Relaxed structures: ZrS2Br2

In ZrS2Br2, a fraction x of the Zr atoms was replaced by Ti. Every composition used one cell of 10 atoms with 2 of these sites, and the atoms and the lattice relaxed.

ZrS2Br2 (C2/m), relaxed in vdW-DF-C09 (SIESTA):
{"group": "C2/m", "cell": {"a": 6.624, "b": 11.983, "c": 6.802, "beta": 111.59}, "sites": [["Br", "8j", 0.233, 0.2049, 0.7495], ["S", "4i", 0.1413, 0, 0.3181], ["S", "4i", 0.1788, 0.5, 0.8801], ["Zr", "4g", 0, 0.1403, 0]]}

ZrTiS4Br4 (C2), relaxed in rVV10 (our DFT code):
{"group": "C2", "cell": {"a": 6.699, "b": 11.934, "c": 6.901, "beta": 111.95}, "sites": [["Br", "4c", 0.2275, 0.2028, 0.7512], ["Br", "4c", 0.2413, 0.7906, 0.7589], ["S", "4c", 0.1392, 0.0035, 0.3111], ["S", "4c", 0.1886, 0.506, 0.8831], ["Ti", "2a", 0, 0.1363, 0], ["Zr", "2a", 0, 0.8576, 0]]}

ZrTiS4Br4 (C2), relaxed in r2SCAN+D3(BJ)-ATM (our DFT code):
{"group": "C2", "cell": {"a": 6.67, "b": 11.812, "c": 6.971, "beta": 111.5}, "sites": [["Br", "4c", 0.2264, 0.2042, 0.7561], ["Br", "4c", 0.2407, 0.7894, 0.7647], ["S", "4c", 0.1351, 0.0039, 0.302], ["S", "4c", 0.1928, 0.5059, 0.8865], ["Ti", "2a", 0, 0.1366, 0], ["Zr", "2a", 0, 0.8568, 0]]}

ZrTiS4Br4 (C2), relaxed in vdW-DF-C09 (SIESTA):
{"group": "C2", "cell": {"a": 6.555, "b": 11.725, "c": 6.77, "beta": 111.98}, "sites": [["Br", "4c", 0.2275, 0.2024, 0.7501], ["Br", "4c", 0.2405, 0.7913, 0.7566], ["S", "4c", 0.1407, 0.0032, 0.3163], ["S", "4c", 0.1824, 0.5058, 0.8834], ["Ti", "2a", 0, 0.1367, 0], ["Zr", "2a", 0, 0.8581, 0]]}

TiS2Br2 (C2/m), relaxed in rVV10 (our DFT code):
{"group": "C2/m", "cell": {"a": 6.611, "b": 11.629, "c": 6.86, "beta": 112.45}, "sites": [["Br", "8j", 0.2349, 0.207, 0.7584], ["S", "4i", 0.1373, 0, 0.3085], ["S", "4i", 0.1905, 0.5, 0.8848], ["Ti", "4g", 0, 0.1383, 0]]}

TiS2Br2 (C2/m), relaxed in r2SCAN+D3(BJ)-ATM (our DFT code):
{"group": "C2/m", "cell": {"a": 6.573, "b": 11.505, "c": 6.919, "beta": 111.97}, "sites": [["Br", "8j", 0.2345, 0.2081, 0.7636], ["S", "4i", 0.1332, 0, 0.2999], ["S", "4i", 0.1944, 0.5, 0.8882], ["Ti", "4g", 0, 0.1388, 0]]}
